Relaxed surfaces of Y3SSe2 (Immm)

Miller indices refer to the conventional cell with roughly a = 4.0 Å, b = 12.1 Å, c = 5.7 Å. A slab's termination, or an adsorbate's site, needn't be the most stable one. Unless it was free, the lattice is the bulk crystal's, which may come from another functional.

A (001) slab (5 S, 10 Se and 15 Y atoms), relaxed in r2SCAN:
30
Lattice="4.0109 0 0 0 12.1335 0 0 0 26.6352" pbc="T T F"
Se 0 3.997 7.369
Se 0 8.136 7.369
S 0 0 7.498
Y 2.005 1.879 7.802
Y 2.005 10.254 7.802
Y 2.005 6.067 7.901
Y 0 4.228 10.343
Y 0 7.905 10.343
Y 0 0 10.362
Se 2.005 2.084 10.531
Se 2.005 10.049 10.531
S 2.005 6.067 10.577
S 0 0 13.318
Y 2.005 1.857 13.318
Se 0 3.992 13.318
Y 2.005 6.067 13.318
Se 0 8.141 13.318
Y 2.005 10.276 13.318
Se 2.005 2.084 16.104
S 2.005 6.067 16.058
Se 2.005 10.049 16.104
Y 0 0 16.274
Y 0 4.228 16.292
Y 0 7.905 16.292
Y 2.005 6.067 18.734
Y 2.005 1.879 18.833
Y 2.005 10.254 18.833
S 0 0 19.137
Se 0 3.997 19.266
Se 0 8.136 19.266

A (130) slab (5 S, 10 Se and 15 Y atoms), relaxed in r2SCAN:
30
Lattice="5.6676 0 0 -2.8338 8.5441 0 0 0 26.952" pbc="T T F"
Se 0 8.526 7.418
Se 2.834 5.675 7.512
S 0 2.861 7.659
Y 0 0.069 8.013
Y 2.834 2.805 7.994
Y 0 5.652 7.951
Y 2.834 0.002 10.429
Y 0 2.709 10.467
Y 2.834 5.824 10.52
Se 0 5.642 10.69
S 2.834 8.54 10.652
Se 2.834 2.899 10.765
Y 2.834 8.45 13.316
Se 2.834 0.065 13.441
Se 0 2.831 13.511
Y 0 5.72 13.476
S 2.834 5.72 13.476
Y 2.834 2.99 13.636
Se 2.834 8.541 16.187
S 2.834 2.9 16.3
Se 0 5.798 16.262
Y 2.834 5.615 16.432
Y 2.834 0.186 16.485
Y 0 2.894 16.523
Y 2.834 2.827 18.939
Y 0 0.091 18.958
Y 0 5.788 19.001
S 2.834 0.034 19.293
Se 2.834 5.764 19.44
Se 0 2.913 19.534

A (150) slab (5 S, 10 Se and 15 Y atoms), relaxed in r2SCAN:
30
Lattice="5.6676 0 0 -2.8338 11.7197 0 0 0 25.0896" pbc="T T F"
Se 2.833 7.696 7.449
Y -0.001 7.934 7.945
S 0 10.521 8.29
Y 2.833 10.332 8.605
Se 0.001 1.448 8.949
Y 2.835 1.272 9.349
Se 2.836 4.13 9.608
Y 0.002 4.1 10.046
Y 2.834 6.935 10.267
S 0 6.834 10.409
Y 0 9.565 10.921
Se 2.833 9.649 11.298
Se 2.832 0.575 12.022
Y -0.002 0.78 11.958
S 0 3.432 12.545
Y 2.834 3.432 12.545
Y 0.002 6.083 13.132
Se 2.835 6.289 13.068
Se 0 8.934 13.792
Y 2.834 9.018 14.169
S 0 0.029 14.681
Y 0 11.648 14.822
Y -0.002 2.763 15.043
Se 2.832 2.733 15.482
Y 2.832 5.591 15.741
Se -0.001 5.415 16.14
Y 0 8.251 16.485
S 2.834 8.062 16.799
Y 2.835 10.649 17.145
Se 0.001 10.887 17.64
